Relaxed structures from a DFT study of these cases:
- Al on Ga's site near the interface of amorphous Al2O3 on amorphous InGa3Zn2O8
- Al on Ga's site with added H near the interface of amorphous Al2O3 on amorphous InGa3Zn2O8

They can include metastable forms and reference structures, such as a clean host or a free molecule. Learned potentials proposed many of the starting structures, and made any amorphous part.

A periodic cell (Al53Ga29HIn10O158Zn20, charge +2, net moment 1 μB), relaxed in r2SCAN:
271
Lattice="11 0 0 0 11 0 0 0 25.3497" pbc="T T T"
Ga 8.359 3.89 0.228
O 7.87 9.388 0.238
O 0.283 9.907 0.3
In 2.502 3.897 0.441
Zn 7.575 0.344 0.73
Zn 3.591 0.674 0.697
O 5.575 7.178 0.673
Ga 9.587 9.092 0.941
Ga 5.53 5.22 0.965
Ga 3.433 7.331 1.021
O 5.787 3.196 1.214
O 3.673 5.458 1.18
O 8.943 5.453 1.151
O 1.514 7.722 1.211
In 10.979 6.186 1.26
O 8.968 2.814 1.623
O 2.986 2.288 1.686
Zn 10.912 2.877 1.696
O 3.292 10.093 1.739
O 0.372 1 1.766
Zn 1.443 9.683 1.921
O 6.267 0.347 2.181
O 8.991 10.556 2.162
O 0.782 4.462 2.332
O 9.855 7.793 2.334
Ga 6.024 2.088 2.622
O 6.002 5.509 2.793
Zn 8.294 6.408 2.755
O 3.935 7.809 2.798
O 7.232 8.002 3.047
Ga 10.318 0.379 3.152
Zn 8.642 3.698 3.262
Ga 5.619 7.273 3.359
Ga 2.802 2.002 3.465
Ga 3.853 9.867 3.46
In 7.288 10.007 3.461
O 0.374 9.821 3.62
O 7.268 2.442 3.948
O 4.631 2.539 3.862
Zn 4.734 4.576 3.865
O 0.921 6.715 3.878
Ga 10.68 8.068 3.978
O 2.85 0.335 4.147
Ga 1.252 4.812 4.087
O 10.017 1.804 4.315
O 8.705 5.25 4.302
Zn 2.757 7.142 4.31
O 5.423 9.774 4.411
O 1.749 2.952 4.593
O 3.1 5.228 4.689
O 8.56 10.659 5.008
O 2.961 8.899 5.055
Ga 8.315 1.525 5.212
O 5.223 7.212 5.196
Zn 1.599 10.326 5.153
Ga 5.471 2.487 5.556
O 5.888 4.285 5.587
O 9.994 7.988 5.652
O 0.506 4.702 5.833
Zn 10.695 2.912 5.864
Ga 4.637 8.826 5.955
O 6.658 1.232 6.171
In 7.799 4.99 6.208
Zn 4.771 5.822 6.394
O 8.758 2.878 6.498
In 2.421 3.855 6.544
Zn 10.72 6.318 6.611
O 4.046 2.439 6.745
In 9.111 9.556 6.732
O 0.555 10.25 6.721
O 4.56 10.432 6.975
Ga 6.333 10.84 7.317
O 7.066 9.176 7.36
O 0.93 2.477 7.464
O 9.152 5.751 7.514
O 1.33 7.032 7.473
O 6.28 5.959 7.659
Zn 1.377 0.602 7.792
O 3.622 5.082 7.765
O 4.217 8.052 7.806
Ga 0.83 8.709 7.816
O 8.873 0.262 8.1
Ga 4.412 1.872 8.445
In 8.033 2.205 8.47
O 10.092 8.827 8.498
Ga 3.756 9.785 8.549
O 6.082 1.066 8.744
Zn 2.841 6.665 8.741
O 3.097 0.681 8.837
In 6.143 7.742 8.777
Ga 5.408 4.784 8.946
O 1.993 9.453 8.992
O 7.095 3.952 9.094
Ga 0.361 2.747 9.243
Zn 8.755 5.093 9.268
O 9.638 3.218 9.552
O 0.264 0.861 9.716
O 4.472 3.241 9.662
O 1.6 3.97 9.847
Ga 9.59 10.938 9.821
Ga 9.461 7.912 9.949
O 5.222 9.676 9.889
O 4.848 6.269 9.986
O 7.717 7.4 10.034
Zn 1.953 0.016 10.391
O 9.988 6.226 10.412
Zn 6.315 0.396 10.628
O 8.205 1.026 10.573
O 2.055 6.922 10.621
H 4.621 9.486 10.659
Ga 3.064 3.342 10.838
O 9.777 9.477 11.014
In 0.696 5.402 11.207
O 3.072 9.773 11.388
O 2.433 1.727 11.497
In 9.138 2.621 11.692
Ga 4.467 6.338 11.804
Zn 7.833 6.342 11.769
Ga 2.184 8.264 11.908
O 5.285 1.04 12.111
O 10.997 3.524 12.076
O 8.185 4.484 12.144
O 3.558 4.651 12.05
O 6.069 6.987 12.436
Zn 3.64 0.203 12.612
O 10.257 1.056 12.804
Ga 1.026 1.563 12.762
Ga 9.827 9.103 12.87
O 3.476 7.436 12.981
O 8.451 7.866 13.025
O 0.621 8.334 12.999
O 0.665 5.649 13.308
Ga 6.175 1.906 13.434
O 1.912 0.055 13.484
O 8.019 2.129 13.619
Al 6.748 8.205 13.573
O 5.982 3.711 13.692
Zn 4.085 4.119 13.79
Al 7.834 4.107 13.838
O 6.573 9.938 13.785
Al 0.162 4.065 13.858
O 1.382 2.783 14.038
Al 0.722 7.072 14.287
O 9.737 10.029 14.456
Ga 9.451 0.941 14.58
O 9.542 4.026 14.597
O 7.516 5.614 14.802
Al 3.756 7.504 14.816
O 4.214 5.71 15.022
O 5.518 1.35 15.116
O 5.816 7.616 15.062
O 3.387 9.318 15.066
Al 2.003 10.472 15.12
O 2.108 6.825 15.292
O 10.358 7.287 15.345
Al 6.492 10.822 15.275
O 3.317 3.429 15.526
Al 5.891 5.792 15.622
Al 8.8 6.499 15.733
Al 1.515 2.5 15.815
O 8.072 0.38 15.891
O 10.571 1.904 15.881
O 0.848 4.294 15.878
Al 2.551 5.14 15.861
O 2.337 0.935 16.043
Al 9.98 9 15.957
O 8.3 8.22 16.102
O 0.716 9.65 16.053
Al 4.829 2.698 16.172
Al 9.864 3.572 16.38
O 5.859 4.127 16.484
O 5.774 9.814 16.512
Al 6.621 8.221 16.726
Al 4.104 9.381 16.7
O 9.051 5.194 16.946
O 8.168 2.879 16.958
O 4.11 7.665 16.994
O 6.728 6.382 17.183
Al 7.378 4.425 17.364
Al 8.052 1.213 17.459
O 2.652 5.307 17.609
O 4.394 1.951 17.667
O 2.986 10.193 17.68
O 1.635 2.565 17.765
Al 1.223 9.629 17.778
Al 2.775 1.029 17.916
Al 2.948 6.984 18.129
O 10.274 9.119 18.119
O 10.419 3.481 18.199
O 6.627 0.633 18.332
Al 1.278 4.332 18.335
O 1.488 7.963 18.253
O 9.446 0.813 18.484
Al 0.013 1.806 18.531
O 6.93 8.556 18.458
O 0.994 0.216 18.587
O 0.217 5.738 18.628
Al 7.335 6.85 18.922
Al 10.834 7.45 18.942
Al 9.548 5.061 18.96
O 7.595 4.792 19.089
O 9.084 6.877 19.096
Al 5.225 1.581 19.215
Al 6.478 10.092 19.349
Al 9.541 10.247 19.352
O 3.49 0.954 19.678
O 4.854 9.349 19.723
O 3.564 6.799 19.762
O 6.049 2.925 20.141
O 1.976 4.234 20.061
O 6.066 6.463 20.112
O 8.036 10.056 20.245
O 0.555 1.902 20.252
Al 1.081 0.157 20.478
Al 6.243 4.711 20.526
O 5.802 0.472 20.626
Al 4.957 7.794 20.645
O 2.214 9.753 20.607
O 9.859 4.696 20.688
O 0.262 7.505 20.688
Al 3.89 10.511 20.696
Al 3.029 5.484 20.788
O 10.533 10.316 20.78
Al 1.398 3.028 21.25
O 4.453 4.618 21.396
Al 6.651 1.826 21.49
Al 0.11 5.8 21.552
Al 1.82 8.183 21.554
O 6.33 8.583 21.663
O 1.872 6.276 21.871
O 3.676 8.177 21.908
Al 7.714 9.604 21.928
O 8.334 2.345 21.969
O 7.27 4.881 22.038
Al 8.936 4.184 22.142
O 1.101 0.411 22.277
O 2.775 2.45 22.261
O 0.525 4.008 22.399
O 4.008 10.932 22.503
Al 10.719 10.196 22.609
Al 4.212 3.403 22.672
O 9.193 9.067 22.738
O 9.868 6.04 22.79
O 7.193 0.117 22.864
O 5.7 2.459 22.855
Al 2.57 0.83 23.058
O 0.907 8.838 23.051
O 5.107 6.425 23.385
Al 8.542 1.391 23.48
Al 6.678 5.773 23.456
Al 4.288 7.935 23.516
Al 9.336 7.482 23.57
Al 5.465 10.838 23.55
O 10.034 0.491 23.888
O 9.323 3.743 23.934
Al 0.089 3.983 24.076
O 7.66 7.13 24.052
O 5.482 9.158 24.135
O 4.104 3.52 24.433
O 2.157 0.557 24.711
O 2.959 8.02 24.657
Al 5.75 2.613 24.78
O 6.689 4.588 24.829
Al 1.13 8.399 24.803
O 5.164 0.885 24.924
O 7.581 1.934 24.879
O 0.968 5.184 25.004
O 10.347 7.712 25.009
O 0.563 2.612 25.092
Al 6.663 8.211 25.087
Al 0.453 0.763 25.248

A periodic cell (Al53Ga29HIn10O158Zn20, charge +1), relaxed in r2SCAN:
271
Lattice="11 0 0 0 11 0 0 0 25.3497" pbc="T T T"
Ga 8.358 3.902 0.229
O 7.859 9.379 0.225
O 0.277 9.903 0.283
In 2.51 3.901 0.433
Zn 7.546 0.328 0.716
Zn 3.598 0.678 0.681
O 5.602 7.194 0.73
Ga 9.578 9.091 0.926
Ga 5.537 5.234 0.962
Ga 3.433 7.338 1.004
O 5.785 3.193 1.208
O 3.679 5.466 1.164
O 8.938 5.461 1.162
In 10.973 6.189 1.25
O 1.509 7.723 1.198
O 8.971 2.822 1.616
O 2.984 2.291 1.678
Zn 10.918 2.869 1.691
O 3.287 10.104 1.73
O 0.357 0.989 1.757
Zn 1.438 9.696 1.897
O 8.972 10.553 2.141
O 6.263 0.355 2.192
O 0.773 4.463 2.33
O 9.855 7.797 2.328
Ga 6.029 2.101 2.623
O 6.001 5.509 2.802
Zn 8.291 6.415 2.761
O 3.92 7.818 2.784
Ga 10.285 0.38 3.145
O 7.245 8 3.116
Zn 8.673 3.702 3.262
Ga 5.609 7.285 3.334
Ga 2.811 2.013 3.458
Ga 3.845 9.866 3.45
In 7.277 10.014 3.477
O 0.367 9.831 3.594
O 7.268 2.472 3.946
O 4.635 2.552 3.867
Zn 4.753 4.587 3.898
O 0.931 6.716 3.883
Ga 10.695 8.074 3.962
O 2.862 0.347 4.137
Ga 1.249 4.812 4.081
O 10.01 1.848 4.277
O 8.722 5.255 4.307
Zn 2.778 7.136 4.317
O 5.406 9.771 4.411
O 1.742 2.945 4.587
O 3.092 5.211 4.688
O 8.634 10.688 4.946
O 2.93 8.912 5.04
Zn 1.584 10.348 5.112
Ga 8.312 1.538 5.198
O 5.143 7.22 5.168
Ga 5.484 2.474 5.558
O 5.897 4.281 5.624
O 10.043 8.019 5.652
Zn 10.726 2.89 5.843
O 0.516 4.696 5.836
Ga 4.591 8.846 5.972
O 6.652 1.177 6.119
In 7.815 4.998 6.207
Zn 4.802 5.858 6.421
O 8.768 2.875 6.494
In 2.443 3.876 6.528
Zn 10.745 6.332 6.585
O 4.046 2.442 6.741
In 9.131 9.596 6.705
O 0.558 10.309 6.692
O 4.517 10.442 6.998
O 7.098 9.188 7.232
Ga 6.293 10.823 7.342
O 0.968 2.445 7.442
O 9.185 5.761 7.496
O 1.341 7.05 7.465
Zn 1.568 0.588 7.715
O 6.318 6.013 7.662
Ga 0.86 8.745 7.749
O 3.648 5.085 7.772
O 4.212 8.04 7.796
O 8.89 0.274 8.101
Ga 4.443 1.929 8.452
In 8.048 2.22 8.459
O 10.13 8.861 8.484
O 6.125 1.159 8.694
Zn 2.874 6.702 8.707
Ga 3.861 9.775 8.682
In 6.185 7.831 8.768
O 3.149 0.746 8.905
Ga 5.456 4.834 8.949
O 2.027 9.539 8.883
O 7.134 3.989 9.087
Ga 0.377 2.722 9.201
Zn 8.793 5.106 9.242
O 9.662 3.221 9.538
O 4.528 3.284 9.691
O 5.468 9.686 9.66
O 0.249 0.894 9.784
O 1.608 3.949 9.832
Ga 9.602 10.937 9.809
Ga 9.515 7.91 9.914
O 4.884 6.3 9.986
O 7.775 7.382 10.007
Zn 1.891 0.018 10.343
O 10.029 6.225 10.407
Zn 6.343 0.219 10.494
O 8.207 1.001 10.585
O 2.077 6.924 10.611
Ga 3.084 3.368 10.817
O 9.8 9.471 11.008
In 0.73 5.39 11.196
O 2.984 9.799 11.308
O 2.53 1.753 11.542
In 9.171 2.603 11.666
Zn 7.867 6.314 11.689
Ga 4.472 6.364 11.779
Ga 2.194 8.28 11.883
O 3.541 4.686 12.044
O 0.021 3.518 12.078
O 8.213 4.467 12.127
O 5.485 0.705 12.239
Zn 3.625 0.184 12.497
O 6.106 6.904 12.455
O 10.288 1.058 12.812
Ga 1.065 1.569 12.753
Ga 9.866 9.108 12.857
O 3.513 7.482 12.963
O 8.483 7.862 13.012
O 0.636 8.338 13.001
H 6.19 10.388 13.087
O 0.653 5.659 13.298
Ga 6.195 1.923 13.416
O 1.941 0.059 13.484
O 8.034 2.123 13.628
O 5.977 3.708 13.63
Al 6.818 8.018 13.625
Zn 4.071 4.136 13.774
Al 7.854 4.117 13.817
O 6.567 9.875 13.845
Al 0.175 4.07 13.862
O 1.398 2.788 14.035
Al 0.715 7.077 14.284
O 9.703 10.028 14.448
Ga 9.488 0.951 14.578
O 9.543 4.033 14.592
O 7.509 5.644 14.766
Al 3.754 7.513 14.802
O 4.221 5.719 15.009
O 5.534 1.357 15.112
O 5.818 7.613 15.076
O 3.416 9.318 15.081
Al 2.038 10.487 15.122
O 2.114 6.832 15.27
O 10.357 7.297 15.353
Al 6.495 10.876 15.402
O 3.328 3.445 15.518
Al 5.888 5.787 15.634
Al 8.803 6.498 15.738
Al 1.524 2.515 15.812
O 0.852 4.308 15.841
O 8.094 0.377 15.915
O 10.58 1.915 15.871
Al 2.548 5.153 15.857
O 2.354 0.96 16.035
Al 9.982 9.012 15.97
O 0.719 9.672 16.025
O 8.272 8.226 16.057
Al 4.821 2.706 16.178
Al 9.862 3.573 16.38
O 5.877 4.12 16.458
O 5.771 9.786 16.518
Al 4.1 9.356 16.739
Al 6.621 8.198 16.765
O 9.041 5.185 16.924
O 8.164 2.872 16.958
O 4.121 7.643 17.005
O 6.736 6.369 17.18
Al 7.383 4.418 17.377
Al 8.059 1.218 17.495
O 2.66 5.309 17.601
O 2.962 10.205 17.648
O 4.403 1.95 17.666
O 1.643 2.586 17.757
Al 1.213 9.639 17.76
Al 2.772 1.034 17.917
Al 2.947 6.982 18.15
O 10.266 9.134 18.074
O 10.417 3.482 18.187
O 1.487 7.97 18.218
O 6.623 0.608 18.317
Al 1.296 4.346 18.36
O 9.465 0.83 18.482
Al 0.024 1.82 18.535
O 6.942 8.537 18.476
O 0.995 0.231 18.57
O 0.22 5.739 18.578
Al 10.851 7.443 18.95
Al 9.565 5.067 18.959
Al 7.345 6.833 18.953
O 7.609 4.79 19.09
O 9.094 6.877 19.07
Al 5.229 1.559 19.221
Al 9.556 10.258 19.341
Al 6.469 10.059 19.41
O 4.805 9.357 19.635
O 3.488 0.945 19.67
O 3.548 6.803 19.776
O 6.063 2.912 20.132
O 1.98 4.254 20.076
O 6.047 6.441 20.096
O 0.574 1.914 20.243
O 8.066 10.101 20.225
Al 1.088 0.164 20.474
Al 6.228 4.7 20.542
O 5.809 0.464 20.619
Al 4.995 7.839 20.634
O 2.195 9.749 20.584
O 9.883 4.711 20.678
O 0.283 7.505 20.67
Al 3.872 10.474 20.677
Al 3.034 5.505 20.833
O 10.546 10.329 20.763
Al 1.397 3.041 21.258
O 4.46 4.603 21.392
Al 6.667 1.814 21.494
Al 0.135 5.84 21.547
Al 1.819 8.162 21.536
O 6.351 8.612 21.573
O 1.892 6.261 21.936
O 3.685 8.211 21.883
Al 7.709 9.588 21.893
O 8.345 2.355 21.973
O 7.275 4.886 22.036
Al 8.961 4.22 22.149
O 1.103 0.416 22.269
O 2.775 2.455 22.259
O 0.501 3.992 22.404
O 4.008 10.938 22.482
Al 10.721 10.189 22.592
Al 4.216 3.399 22.673
O 9.193 9.067 22.72
O 7.194 0.118 22.846
O 5.708 2.464 22.848
O 9.862 6.044 22.77
Al 2.574 0.829 23.049
O 0.909 8.839 23.038
O 5.079 6.396 23.424
Al 8.538 1.378 23.471
Al 6.654 5.773 23.45
Al 4.285 7.914 23.489
Al 5.465 10.812 23.53
Al 9.322 7.483 23.555
O 10.037 0.487 23.876
O 9.322 3.769 23.946
O 7.652 7.122 24.045
Al 0.088 3.977 24.081
O 5.463 9.146 24.136
O 4.104 3.495 24.433
O 2.957 8.021 24.643
O 2.157 0.556 24.703
Al 5.759 2.604 24.774
O 6.691 4.586 24.831
Al 1.128 8.394 24.785
O 5.176 0.87 24.909
O 7.584 1.925 24.874
O 0.967 5.178 25.006
O 10.339 7.709 24.994
O 0.563 2.605 25.09
Al 6.647 8.202 25.073
Al 0.448 0.758 25.235

A periodic cell (Al53Ga29HIn10O158Zn20, charge +1), relaxed in r2SCAN:
271
Lattice="11 0 0 0 11 0 0 0 25.3497" pbc="T T T"
Ga 8.35 3.891 0.228
O 7.859 9.368 0.228
O 0.273 9.897 0.29
In 2.501 3.897 0.441
Zn 7.556 0.317 0.709
Zn 3.587 0.674 0.682
O 5.601 7.192 0.736
Ga 9.578 9.081 0.931
Ga 5.532 5.226 0.954
Ga 3.43 7.336 1.001
O 8.942 5.454 1.145
O 5.782 3.182 1.207
O 3.676 5.464 1.162
In 10.973 6.182 1.239
O 1.507 7.719 1.196
O 8.961 2.811 1.617
O 2.978 2.283 1.682
Zn 10.91 2.86 1.7
O 3.283 10.105 1.738
O 0.355 0.98 1.769
Zn 1.436 9.693 1.905
O 8.982 10.544 2.139
O 6.271 0.339 2.181
O 0.775 4.459 2.321
O 9.866 7.786 2.335
Ga 6.035 2.082 2.614
Zn 8.298 6.398 2.748
O 6.014 5.497 2.788
O 3.928 7.819 2.778
O 7.26 7.991 3.104
Ga 10.288 0.364 3.163
Zn 8.671 3.672 3.272
Ga 5.622 7.277 3.306
Ga 2.817 1.996 3.461
Ga 3.853 9.863 3.454
In 7.292 10.006 3.468
O 0.379 9.821 3.614
O 4.646 2.533 3.859
Zn 4.78 4.567 3.892
O 0.961 6.719 3.88
O 7.267 2.436 3.957
Ga 10.712 8.06 3.967
Ga 1.267 4.816 4.065
O 2.861 0.334 4.153
O 10.017 1.85 4.281
O 8.739 5.241 4.29
Zn 2.81 7.129 4.316
O 5.424 9.773 4.4
O 1.747 2.944 4.577
O 3.115 5.201 4.663
O 8.673 10.669 4.929
O 5.176 7.213 5.148
O 2.965 8.898 5.053
Zn 1.603 10.306 5.138
Ga 8.334 1.516 5.216
Ga 5.528 2.448 5.537
O 5.927 4.262 5.613
O 10.086 8.008 5.671
Zn 10.736 2.921 5.831
O 0.548 4.715 5.825
Ga 4.644 8.842 5.963
O 6.685 1.15 6.134
In 7.846 4.997 6.192
Zn 4.848 5.853 6.405
O 8.783 2.886 6.487
In 2.483 3.87 6.492
Zn 10.788 6.329 6.616
O 4.076 2.425 6.71
In 9.158 9.571 6.697
O 0.606 10.285 6.745
O 4.581 10.428 7.001
O 7.142 9.153 7.24
O 0.994 2.483 7.426
Ga 6.359 10.803 7.391
O 9.211 5.755 7.482
O 6.365 5.993 7.647
O 1.324 7.059 7.573
Zn 1.569 0.631 7.704
O 3.671 5.085 7.734
O 4.269 8.025 7.781
Ga 0.866 8.761 7.857
O 8.886 0.294 8.018
Ga 4.476 1.899 8.413
In 8.066 2.241 8.458
O 10.119 8.949 8.592
O 6.157 1.162 8.706
Zn 2.945 6.706 8.677
Ga 3.911 9.751 8.669
In 6.244 7.803 8.783
O 3.17 0.719 8.855
Ga 5.501 4.812 8.934
O 2.097 9.452 8.989
O 7.184 4.005 9.147
Ga 0.402 2.735 9.186
Zn 8.832 5.185 9.257
O 9.697 3.251 9.529
O 4.539 3.275 9.632
O 5.535 9.684 9.634
O 0.304 0.874 9.681
Ga 9.656 10.901 9.691
O 1.639 3.93 9.87
O 4.937 6.27 9.951
O 7.854 7.298 10.028
Ga 9.573 7.938 10.074
Zn 1.973 0.037 10.329
O 10.217 6.258 10.33
O 8.269 0.992 10.52
Zn 6.333 0.237 10.559
O 2.337 6.877 10.725
Ga 3.151 3.322 10.811
O 9.893 9.549 11.052
In 0.827 5.373 11.2
O 3.075 9.843 11.345
O 2.517 1.733 11.507
In 9.121 2.617 11.6
Zn 7.614 6.266 11.717
Ga 4.29 6.394 11.698
Ga 2.288 8.342 11.926
O 5.358 1.033 12.056
O 10.988 3.404 12.124
O 8.209 4.485 12.137
O 3.536 4.641 12.055
O 5.927 7.002 12.387
Zn 3.692 0.205 12.554
O 10.393 0.818 12.736
Ga 1.083 1.631 12.713
Ga 10.473 9.909 12.794
O 8.241 7.802 12.999
O 0.709 8.448 12.993
O 3.46 7.469 13.058
O 0.608 5.661 13.261
Ga 6.226 1.853 13.409
O 1.9 0.046 13.477
Al 6.556 8.213 13.547
O 8.105 2.052 13.569
H 8.968 7.774 13.628
O 6.044 3.662 13.68
Zn 4.159 4.148 13.779
Al 7.851 4.124 13.831
O 6.454 9.94 13.803
Al 0.156 4.069 13.893
O 1.382 2.78 14.046
Al 0.703 7.105 14.229
O 9.684 10.049 14.456
O 9.52 4.014 14.601
Ga 9.374 0.95 14.663
O 7.494 5.613 14.806
Al 3.717 7.505 14.877
O 4.192 5.706 15.037
O 5.511 1.361 15.102
O 5.784 7.609 15.089
O 3.389 9.32 15.112
Al 2.029 10.482 15.133
O 10.259 7.297 15.201
O 2.05 6.809 15.279
Al 6.421 10.809 15.301
O 3.312 3.432 15.514
Al 5.871 5.797 15.643
Al 1.526 2.513 15.815
O 0.822 4.297 15.819
Al 8.743 6.492 15.795
O 8.009 0.36 15.919
O 10.537 1.901 15.858
Al 2.527 5.134 15.852
Al 9.962 9.003 15.944
O 2.329 0.95 16.04
O 0.7 9.639 16.016
O 8.292 8.232 16.122
Al 4.809 2.694 16.178
Al 9.835 3.559 16.39
O 5.838 4.129 16.492
O 5.744 9.796 16.548
Al 6.621 8.228 16.758
Al 4.082 9.357 16.77
O 9.034 5.17 16.948
O 8.135 2.857 16.951
O 4.055 7.63 16.987
O 6.747 6.383 17.175
Al 7.357 4.403 17.382
Al 7.999 1.198 17.495
O 2.623 5.29 17.599
O 4.374 1.939 17.669
O 2.925 10.198 17.663
O 1.614 2.579 17.752
Al 1.179 9.625 17.767
Al 2.746 1.026 17.924
Al 2.905 6.961 18.15
O 10.257 9.127 18.09
O 10.393 3.469 18.191
O 1.456 7.956 18.226
O 6.588 0.608 18.354
Al 1.271 4.333 18.376
O 9.429 0.819 18.466
Al 10.99 1.806 18.541
O 6.914 8.535 18.487
O 0.962 0.225 18.57
O 0.196 5.729 18.592
Al 9.539 5.059 18.967
Al 7.322 6.836 18.955
Al 10.826 7.437 18.968
O 7.586 4.778 19.094
O 9.07 6.87 19.08
Al 5.197 1.553 19.23
Al 9.532 10.257 19.343
Al 6.441 10.052 19.424
O 4.772 9.351 19.628
O 3.451 0.943 19.679
O 3.526 6.788 19.769
O 6.038 2.901 20.14
O 1.966 4.24 20.082
O 6.024 6.431 20.093
O 0.552 1.909 20.244
O 8.043 10.107 20.231
Al 1.071 0.158 20.476
Al 6.21 4.691 20.543
O 5.763 0.451 20.639
Al 4.971 7.832 20.624
O 2.174 9.741 20.59
O 9.864 4.701 20.683
O 0.26 7.496 20.684
Al 3.853 10.471 20.684
Al 3.018 5.496 20.837
O 10.524 10.329 20.766
Al 1.384 3.026 21.263
O 4.443 4.598 21.4
Al 6.644 1.799 21.499
Al 1.801 8.155 21.542
Al 0.119 5.826 21.556
O 6.331 8.612 21.557
O 1.876 6.253 21.939
O 3.669 8.195 21.881
Al 7.692 9.581 21.894
O 8.326 2.345 21.969
O 7.259 4.879 22.036
Al 8.941 4.205 22.15
O 1.085 0.416 22.271
O 2.763 2.447 22.266
O 0.49 3.982 22.405
O 3.983 10.921 22.494
Al 10.704 10.186 22.593
Al 4.202 3.393 22.681
O 9.177 9.059 22.72
O 7.179 0.113 22.845
O 9.849 6.03 22.781
O 5.693 2.456 22.854
O 0.896 8.838 23.042
Al 2.556 0.82 23.055
O 5.069 6.389 23.434
Al 8.528 1.376 23.47
Al 6.644 5.768 23.451
Al 4.278 7.91 23.485
Al 5.449 10.806 23.531
Al 9.313 7.476 23.557
O 10.022 0.479 23.882
O 9.311 3.746 23.942
O 7.641 7.117 24.042
Al 0.077 3.964 24.082
O 5.46 9.139 24.132
O 4.093 3.49 24.44
O 2.953 8.024 24.642
O 2.142 0.55 24.708
Al 5.747 2.593 24.776
O 6.685 4.58 24.83
Al 1.124 8.396 24.788
O 5.162 0.862 24.91
O 7.573 1.916 24.873
O 0.963 5.168 24.999
O 10.333 7.705 24.995
O 0.547 2.596 25.098
Al 6.643 8.198 25.074
Al 0.436 0.752 25.245
